Relaxed structures: I4mm BaSrTi2O6(100) [perovskite (110)] on I-42d CuInS2(110)

2 cells of BaSrTi2O6(100) on 2 of CuInS2(110), with [001] along [1-10]; the film is strained by −0.5% and −1.9% in the plane and +1.2% along its normal. The learned potential PET-MAD placed the film on the substrate, for up to three pairs of terminations. DFT then relaxed up to 6 Å on each side of the interface, with the rest of the substrate held and the rest of the film rigid, and the same atoms of each slab alone.

The interface (14 Ba, 24 Cu, 24 In, 84 O, 48 S, 14 Sr and 28 Ti atoms), relaxed in r2SCAN+rVV10:
236
Lattice="4.4591 6.3681 0 -9.0945 6.3681 0 0 0 56" pbc="T T F"
S 1.046 3.769 6.651
S -1.272 10.137 6.651
S -1.075 0.843 6.775
S -3.393 7.211 6.775
In -5.427 5.997 7.384
In 1.35 5.997 7.384
Cu -0.854 2.984 7.452
Cu -3.172 9.352 7.452
Cu -4.719 3.312 8.633
Cu 2.058 3.312 8.633
S -2.435 3.916 8.721
S -4.753 10.284 8.721
In -9.027 6.399 8.801
In -2.251 6.399 8.801
S -6.765 7.344 8.941
S 0.012 7.344 8.941
S -5.639 4.064 10.626
S 1.138 4.064 10.626
In -1.183 3.179 10.735
Cu -5.688 6.367 10.735
Cu 1.089 6.367 10.735
In -3.501 9.547 10.735
S -3.504 7.072 10.86
S 3.273 7.072 10.86
S -6.908 7.072 12.572
S -0.131 7.072 12.572
Cu 0 0 12.685
In -4.547 3.184 12.685
In 2.229 3.184 12.685
Cu -2.318 6.368 12.685
S -2.231 4.072 12.798
S -4.549 10.441 12.798
S -1.072 0.888 14.516
S -3.39 7.256 14.516
Cu -1.159 3.184 14.628
In -5.706 6.368 14.628
In 1.071 6.368 14.628
Cu -3.477 9.552 14.628
S 1.028 3.888 14.741
S -1.29 10.256 14.741
S -2.36 3.888 16.459
S -4.678 10.256 16.459
In 0 0 16.572
Cu -4.547 3.184 16.572
Cu 2.23 3.184 16.572
In -2.318 6.368 16.572
S -6.778 7.256 16.685
S -0.001 7.257 16.685
S -5.619 4.072 18.403
S 1.157 4.073 18.403
In -1.159 3.184 18.515
Cu -5.706 6.368 18.515
Cu 1.071 6.368 18.515
In -3.477 9.552 18.515
S -3.519 7.072 18.628
S 3.257 7.072 18.628
S -6.908 7.072 20.346
S -0.131 7.072 20.346
Cu 0 0 20.459
In -4.547 3.184 20.459
In 2.23 3.184 20.459
Cu -2.318 6.368 20.459
S -2.231 4.072 20.572
S -4.549 10.441 20.572
S -1.072 0.888 22.29
S -3.39 7.256 22.29
Cu -1.159 3.184 22.402
In -5.706 6.368 22.402
In 1.071 6.368 22.402
Cu -3.477 9.552 22.402
S 1.028 3.888 22.515
S -1.29 10.256 22.515
S -2.368 3.897 24.203
S -4.662 10.261 24.216
In -9.081 6.364 24.327
Cu -6.831 9.525 24.313
Cu -4.556 3.202 24.366
In -2.357 6.375 24.388
S -0.029 7.269 24.44
S -6.771 7.244 24.494
S 1.226 4.1 26.143
In -1.076 3.211 26.202
S -5.561 4.133 26.215
In -3.362 9.553 26.216
Cu 1.043 6.386 26.273
S -3.653 7.12 26.395
S 3.234 7.101 26.366
Cu -5.872 6.408 26.485
Cu -8.773 6.242 27.706
In -4.25 3.085 28.099
S -2.101 4.279 28.139
Cu -2.296 6.565 28.084
S -0.102 7.057 28.089
In -6.814 9.417 28.095
S -4.529 10.411 28.228
S -6.869 6.999 28.491
O -5.021 3.852 29.938
O 1.848 3.59 30.105
O -2.839 6.798 30.067
O -2.71 2.168 30.199
Sr -2.71 4.466 31.125
Ba -0.505 7.644 31.086
Ba -4.987 10.901 31.242
O -2.815 9.328 31.349
Ti -1.723 1.441 31.406
O -0.43 2.914 31.364
Ti -5.934 4.405 31.374
Ti 0.843 4.379 31.413
O 1.803 6.06 31.365
O -5.155 6.204 31.388
Ti -3.741 7.558 31.369
Sr -7.239 7.705 31.461
O -0.301 0.476 32.617
O -0.581 5.337 32.558
O -5.133 8.596 32.612
O -4.896 3.691 32.678
O -7.258 5.282 32.69
O 1.768 3.764 32.828
O -2.797 6.939 32.799
O -2.667 2.028 32.873
Ba -0.41 2.878 34.149
O -2.71 4.483 34.141
Ti -8.32 6.047 34.066
Ti -1.51 6.043 34.083
Ba -4.968 6.07 34.142
Sr 1.855 6.066 34.147
O -7.239 7.686 34.146
O -0.515 7.7 34.109
Ti -6.045 9.23 34.142
Sr -2.715 9.256 34.119
O -5.056 10.889 34.131
Ti -3.769 2.871 34.199
O -0.417 5.299 35.442
O -0.445 0.536 35.518
O -4.969 3.701 35.526
O -7.235 5.283 35.506
O -4.959 8.482 35.477
O -2.719 2.133 35.567
O 1.826 3.681 35.578
O -2.726 6.859 35.566
Ti -1.472 1.249 36.94
O -0.469 2.932 36.935
Ti -6.019 4.433 36.94
Ti 0.757 4.432 36.939
Sr -2.653 4.46 36.939
O -5.016 6.116 36.935
O 1.788 6.097 36.935
Sr -7.2 7.644 36.939
Ti -3.79 7.616 36.939
Ba -0.442 7.651 36.938
O -2.76 9.281 36.935
Ba -4.989 10.835 36.938
O -0.425 0.524 38.33
O -4.972 3.708 38.33
O 1.803 3.704 38.33
O -2.744 6.888 38.33
O -2.701 2.113 38.363
O -7.248 5.297 38.363
O -0.468 5.299 38.365
O -5.016 8.483 38.365
Ti -3.746 2.84 39.763
Ba -0.398 2.875 39.762
O -2.716 4.505 39.758
Ti -8.293 6.024 39.763
Ti -1.516 6.025 39.763
Ba -4.945 6.059 39.762
Sr 1.85 6.052 39.762
O -7.263 7.689 39.758
O -0.513 7.708 39.758
Ti -6.063 9.209 39.763
Sr -2.697 9.236 39.762
O -5.06 10.892 39.758
O -0.424 0.523 41.188
O -2.7 2.112 41.153
O -4.972 3.707 41.188
O 1.803 3.705 41.186
O -7.247 5.296 41.153
O -0.469 5.3 41.153
O -2.745 6.889 41.186
O -5.016 8.484 41.153
Ti -1.472 1.249 42.586
O -0.469 2.932 42.581
Ti -6.019 4.433 42.586
Ti 0.757 4.432 42.586
Sr -2.653 4.46 42.585
O -5.016 6.116 42.581
O 1.788 6.097 42.581
Sr -7.2 7.644 42.585
Ti -3.79 7.616 42.586
Ba -0.442 7.651 42.585
O -2.76 9.281 42.581
Ba -4.989 10.835 42.585
O -0.425 0.524 43.976
O -2.701 2.113 44.009
O -4.972 3.708 43.976
O 1.803 3.704 43.976
O -7.248 5.297 44.009
O -0.468 5.299 44.011
O -2.744 6.888 43.976
O -5.016 8.483 44.011
Ti -3.748 2.824 45.428
Ba -0.414 2.891 45.371
O -2.704 4.495 45.428
Ti -8.295 6.008 45.428
Ba -4.962 6.075 45.371
Ti -1.583 6.105 45.408
Sr 1.827 6.069 45.367
O -7.251 7.679 45.428
O -0.507 7.694 45.378
Ti -6.13 9.289 45.408
Sr -2.72 9.253 45.367
O -5.054 10.878 45.378
O -0.519 0.508 46.664
O -5.066 3.692 46.664
O -0.32 5.299 46.674
O -4.868 8.483 46.674
O -2.806 2.16 46.916
O 1.948 3.611 46.948
O -7.354 5.344 46.916
O -2.599 6.795 46.948
Sr -2.677 4.489 48.131
Sr -7.224 7.673 48.131
Ti -1.293 1.156 48.164
O -0.444 2.899 48.15
Ti -5.84 4.34 48.164
Ti 0.488 4.625 48.154
O -4.992 6.083 48.15
Ti -4.059 7.809 48.154
O 1.815 6.083 48.326
O -2.733 9.267 48.326
Ba -0.472 7.66 48.428
Ba -5.019 10.844 48.428
O -0.156 0.505 49.328
O -4.703 3.689 49.328
O -0.633 5.263 49.343
O -5.18 8.447 49.343

The strained slab of I4mm BaSrTi2O6(100) [perovskite (110)] alone (14 Ba, 84 O, 14 Sr and 28 Ti atoms), relaxed in r2SCAN+rVV10:
140
Lattice="4.4591 6.3681 0 -9.0945 6.3681 0 0 0 33.6" pbc="T T F"
O -2.72 2.299 7.243
O 1.936 3.457 7.245
O -7.267 5.483 7.243
O -2.611 6.641 7.244
O 1.831 6.068 8.237
Ba -0.438 7.665 8.169
O -2.717 9.252 8.237
Ba -4.985 10.849 8.169
Ti -1.719 1.447 8.4
O -0.411 2.905 8.402
Ti 0.933 4.311 8.392
Sr -2.674 4.47 8.432
Ti -6.266 4.631 8.4
O -4.958 6.089 8.402
Ti -3.614 7.495 8.392
Sr -7.221 7.654 8.432
O -0.252 0.415 9.614
O -4.799 3.599 9.613
O -0.539 5.382 9.63
O -5.087 8.566 9.63
O -2.615 1.955 9.905
O 1.798 3.81 9.907
O -7.162 5.139 9.905
O -2.75 6.994 9.907
O -2.678 4.486 11.126
Ti -1.482 6.031 11.133
O -7.226 7.67 11.126
Ti -6.029 9.215 11.133
Ti -3.823 2.883 11.157
Ba -0.399 2.882 11.181
Ti -8.371 6.067 11.157
Ba -4.946 6.066 11.181
Sr 1.837 6.061 11.185
O -0.478 7.691 11.173
Sr -2.71 9.245 11.185
O -5.025 10.875 11.173
O -0.42 0.527 12.534
O -4.967 3.711 12.534
O -0.407 5.289 12.503
O -4.954 8.473 12.503
O -2.691 2.136 12.595
O 1.834 3.664 12.626
O -7.238 5.32 12.595
O -2.713 6.848 12.626
Ti -1.466 1.252 13.972
O -0.464 2.935 13.968
Ti -6.014 4.436 13.972
Ti 0.763 4.435 13.972
Sr -2.648 4.463 13.972
O -5.011 6.119 13.968
O 1.793 6.1 13.967
Sr -7.195 7.647 13.972
Ti -3.785 7.619 13.972
Ba -0.437 7.654 13.971
O -2.755 9.284 13.967
Ba -4.984 10.838 13.971
O -0.419 0.527 15.363
O -2.695 2.116 15.396
O -4.967 3.711 15.363
O 1.808 3.707 15.363
O -7.243 5.3 15.396
O -0.463 5.302 15.397
O -2.739 6.891 15.363
O -5.01 8.486 15.397
Ti -3.741 2.843 16.795
Ba -0.393 2.877 16.794
O -2.71 4.508 16.791
Ti -8.288 6.027 16.795
Ti -1.511 6.028 16.796
Ba -4.94 6.062 16.794
Sr 1.855 6.055 16.795
O -7.258 7.692 16.791
O -0.508 7.711 16.791
Ti -6.058 9.212 16.796
Sr -2.692 9.239 16.795
O -5.055 10.895 16.791
O -0.419 0.526 18.221
O -2.695 2.115 18.186
O -4.966 3.71 18.221
O 1.808 3.708 18.219
O -7.242 5.299 18.186
O -0.463 5.303 18.186
O -2.739 6.892 18.219
O -5.011 8.487 18.186
Ti -1.466 1.252 19.619
O -0.464 2.935 19.614
Ti -6.014 4.436 19.619
Ti 0.763 4.435 19.618
Sr -2.648 4.463 19.618
O -5.011 6.119 19.614
O 1.793 6.1 19.614
Sr -7.195 7.647 19.618
Ti -3.785 7.619 19.618
Ba -0.437 7.654 19.617
O -2.755 9.284 19.614
Ba -4.984 10.838 19.617
O -0.419 0.527 21.009
O -2.695 2.116 21.042
O -4.967 3.711 21.009
O 1.808 3.707 21.009
O -7.243 5.3 21.042
O -0.463 5.302 21.044
O -2.739 6.891 21.009
O -5.01 8.486 21.044
Ba -0.409 2.893 22.404
Ba -4.956 6.078 22.404
Ti -1.577 6.108 22.441
Sr 1.833 6.072 22.399
O -0.502 7.697 22.411
Ti -6.125 9.292 22.441
Sr -2.715 9.256 22.399
O -5.049 10.881 22.411
Ti -3.743 2.827 22.461
O -2.699 4.498 22.461
Ti -8.29 6.011 22.461
O -7.246 7.682 22.461
O -0.514 0.511 23.697
O -5.061 3.695 23.697
O -0.315 5.302 23.707
O -4.862 8.486 23.707
O -2.801 2.163 23.948
O -7.348 5.347 23.948
O 1.953 3.614 23.981
O -2.594 6.798 23.981
Ti -1.288 1.159 25.197
O -0.439 2.902 25.183
Ti -5.835 4.342 25.197
Sr -2.672 4.492 25.164
Ti 0.493 4.627 25.187
O -4.987 6.086 25.183
Sr -7.219 7.676 25.164
Ti -4.054 7.811 25.187
O 1.82 6.086 25.359
O -2.727 9.27 25.359
Ba -0.466 7.663 25.46
Ba -5.014 10.847 25.46
O -0.151 0.508 26.36
O -4.698 3.692 26.36
O -0.628 5.266 26.376
O -5.175 8.45 26.376
